Relaxed structures: Fm-3m KCl(110) on Pnma CaSnO3(100)

3 cells of KCl(110) on 2 of CaSnO3(100), with [1-1-2] along [010]; the film is strained by +3.2% and +2.0% in the plane and −1.7% along its normal. The learned potential PET-MAD placed the film on the substrate, for up to three pairs of terminations. DFT then relaxed up to 6 Å on each side of the interface, with the rest of the substrate held and the rest of the film rigid, and the same atoms of each slab alone.

The interface (28 Ca, 27 Cl, 27 K, 84 O and 28 Sn atoms), relaxed in r2SCAN+rVV10:
194
Lattice="0 7.8854 0 -11.0202 0 0 0 0 51.84" pbc="T T F"
O -7.197 0.141 6.799
O -1.687 0.141 6.799
O -7.197 3.803 6.798
O -1.687 3.803 6.798
Ca -8.035 5.915 7.435
Ca -2.525 5.915 7.435
O -10.355 1.971 7.458
O -4.845 1.971 7.458
Sn -5.547 0.09 7.843
Sn -0.037 0.09 7.843
Ca -8.148 1.973 7.819
Ca -2.638 1.973 7.819
Sn -5.547 3.852 7.843
Sn -0.037 3.852 7.843
O -5.771 5.913 7.885
O -0.261 5.913 7.885
O -9.29 4.329 8.787
O -3.78 4.329 8.787
O -9.291 7.498 8.788
O -3.781 7.498 8.788
O -6.488 0.382 9.6
O -0.978 0.382 9.6
O -6.489 3.558 9.597
O -0.979 3.558 9.597
O -8.825 1.971 10.31
O -3.315 1.971 10.31
Ca -10.921 5.914 10.287
Ca -5.41 5.914 10.287
Sn -8.258 0.019 10.558
Sn -2.748 0.019 10.558
Sn -8.259 3.922 10.559
Sn -2.749 3.922 10.559
O -7.711 5.913 10.723
O -2.201 5.913 10.723
Ca -5.553 1.971 10.953
Ca -0.043 1.971 10.953
O -9.905 4.371 11.729
O -4.395 4.371 11.729
O -9.905 7.458 11.729
O -4.395 7.458 11.729
O -7.179 0.425 12.283
O -1.668 0.425 12.283
O -7.179 3.517 12.283
O -1.668 3.517 12.283
Ca -8.342 5.914 13.118
Ca -2.832 5.914 13.118
O -10.45 1.971 13.206
O -4.94 1.971 13.206
Sn -5.51 0 13.424
Sn 0 0 13.424
Sn -5.51 3.943 13.424
Sn 0 3.943 13.424
O -6.08 5.914 13.641
O -0.57 5.914 13.641
Ca -8.188 1.971 13.73
Ca -2.678 1.971 13.73
O -9.352 4.368 14.565
O -3.842 4.368 14.565
O -9.352 7.46 14.565
O -3.842 7.46 14.565
O -6.597 0.425 15.124
O -1.087 0.425 15.124
O -6.597 3.517 15.124
O -1.087 3.517 15.124
O -8.835 1.971 16.048
O -3.325 1.971 16.048
Ca -10.943 5.914 15.959
Ca -5.433 5.914 15.959
Sn -8.265 0 16.265
Sn -2.755 0 16.265
Sn -8.265 3.943 16.265
Sn -2.755 3.943 16.265
O -7.695 5.914 16.483
O -2.185 5.914 16.483
Ca -5.588 1.971 16.571
Ca -0.077 1.971 16.571
O -9.934 4.368 17.406
O -4.423 4.368 17.406
O -9.934 7.46 17.406
O -4.423 7.46 17.406
O -7.179 0.425 17.965
O -1.668 0.425 17.965
O -7.179 3.517 17.965
O -1.668 3.517 17.965
Ca -8.342 5.914 18.8
Ca -2.832 5.914 18.8
O -10.45 1.971 18.889
O -4.94 1.971 18.889
Sn -5.51 0 19.107
Sn 0 0 19.107
Sn -5.51 3.943 19.107
Sn 0 3.943 19.107
O -6.08 5.914 19.324
O -0.57 5.914 19.324
Ca -8.188 1.971 19.413
Ca -2.678 1.971 19.413
O -9.352 4.368 20.248
O -3.842 4.368 20.248
O -9.352 7.46 20.248
O -3.842 7.46 20.248
O -6.627 0.45 20.799
O -1.079 0.407 20.822
O -6.631 3.519 20.787
O -1.094 3.511 20.817
Ca -10.957 5.931 21.595
Ca -5.45 5.884 21.575
O -3.295 1.955 21.733
O -8.845 1.98 21.836
Sn -2.763 3.94 21.979
Sn -8.264 3.967 21.95
Sn -8.281 7.874 21.953
Sn -2.737 7.874 21.962
Ca -5.571 2.027 22.219
O -7.703 5.927 22.185
O -2.171 5.902 22.193
Ca -0.134 1.939 22.302
O -4.528 4.312 22.951
O -9.968 4.392 23.015
O -4.452 7.399 22.958
O -10.009 7.496 23.033
O -7.194 0.423 23.67
O -1.693 3.473 23.702
O -7.214 3.582 23.702
O -1.734 0.368 23.776
O -5.078 1.95 24.51
Ca -2.907 6.001 24.511
Ca -8.395 5.874 24.578
Sn -5.477 7.799 24.617
O -10.668 1.982 24.668
Sn -0.01 4.033 24.683
Sn -5.46 3.994 24.774
Sn -10.998 7.815 24.824
Ca -8.396 1.981 24.895
O -6.193 5.921 25.029
O -0.714 5.898 25.106
Ca -2.961 1.926 25.408
O -3.731 4.222 25.669
O -9.256 7.693 25.795
O -9.513 4.193 25.91
O -3.976 7.65 25.857
Cl -6.795 3.085 26.914
Cl -1.103 0.339 27.175
K -9.74 2.196 27.798
K -2.527 5.216 27.756
K -5.445 0.114 28.037
K -9.667 6.115 27.984
Cl -3.611 2.436 28.196
Cl -0.3 3.893 29.685
Cl -7.85 0.82 29.772
K -5.813 3.578 29.96
Cl -4.045 6.309 30.078
K -2.032 1.047 30.173
K -9.512 2.314 32.043
Cl -7.659 4.827 32.043
Cl -4.045 2.272 32.12
K -2.103 4.964 32.087
K -5.996 7.493 32.12
Cl -0.302 7.588 32.15
Cl -7.701 0.962 34.241
K -2.191 0.962 34.241
K -5.864 3.59 34.241
Cl -0.354 3.59 34.241
K -9.537 6.219 34.241
Cl -4.027 6.219 34.241
K -9.537 2.276 36.411
Cl -4.027 2.276 36.411
Cl -7.701 4.905 36.411
K -2.191 4.905 36.411
K -5.864 7.533 36.411
Cl -0.354 7.533 36.411
Cl -7.701 0.962 38.58
K -2.191 0.962 38.58
K -5.864 3.59 38.58
Cl -0.354 3.59 38.58
K -9.537 6.219 38.58
Cl -4.027 6.219 38.58
K -9.537 2.276 40.749
Cl -4.027 2.276 40.749
Cl -7.701 4.905 40.749
K -2.191 4.905 40.749
K -5.864 7.533 40.749
Cl -0.354 7.533 40.749
Cl -7.701 0.965 42.954
K -2.185 0.967 42.96
K -5.859 3.595 42.96
Cl -0.354 3.593 42.954
K -9.532 6.224 42.96
Cl -4.028 6.222 42.954
K -9.541 2.277 44.98
Cl -4.028 2.272 45.029
Cl -7.701 4.9 45.029
K -2.194 4.906 44.98
K -5.868 7.534 44.98
Cl -0.354 7.529 45.029

The strained slab of Fm-3m KCl(110) alone (27 Cl and 27 K atoms), relaxed in r2SCAN+rVV10:
54
Lattice="0 7.8854 0 -11.0202 0 0 0 0 30.24" pbc="T T F"
Cl -4.033 2.267 6.503
Cl -7.706 4.896 6.503
Cl -0.36 7.524 6.503
K -9.546 2.271 6.564
K -2.2 4.899 6.564
K -5.873 7.528 6.564
Cl -7.708 0.959 8.598
K -2.194 0.958 8.572
K -5.867 3.586 8.572
Cl -0.361 3.587 8.598
K -9.541 6.215 8.572
Cl -4.034 6.216 8.598
K -9.541 2.272 10.799
Cl -4.032 2.272 10.786
Cl -7.706 4.9 10.786
K -2.195 4.901 10.799
K -5.868 7.529 10.799
Cl -0.359 7.529 10.786
Cl -7.705 0.957 12.949
K -2.195 0.957 12.949
K -5.868 3.585 12.949
Cl -0.358 3.585 12.949
K -9.542 6.214 12.949
Cl -4.032 6.214 12.949
K -9.542 2.271 15.118
Cl -4.032 2.271 15.118
Cl -7.705 4.899 15.118
K -2.195 4.899 15.118
K -5.868 7.528 15.118
Cl -0.358 7.528 15.118
Cl -7.705 0.957 17.287
K -2.195 0.957 17.287
K -5.868 3.585 17.287
Cl -0.358 3.585 17.287
K -9.542 6.214 17.287
Cl -4.032 6.214 17.287
K -9.542 2.271 19.457
Cl -4.032 2.271 19.457
Cl -7.705 4.899 19.457
K -2.195 4.899 19.457
K -5.868 7.528 19.457
Cl -0.358 7.528 19.457
Cl -7.706 0.96 21.661
K -2.19 0.962 21.668
K -5.863 3.59 21.668
Cl -0.359 3.588 21.661
K -9.537 6.218 21.668
Cl -4.032 6.216 21.661
K -9.546 2.272 23.687
Cl -4.032 2.267 23.737
Cl -7.706 4.895 23.737
K -2.199 4.901 23.687
K -5.872 7.529 23.687
Cl -0.359 7.524 23.737
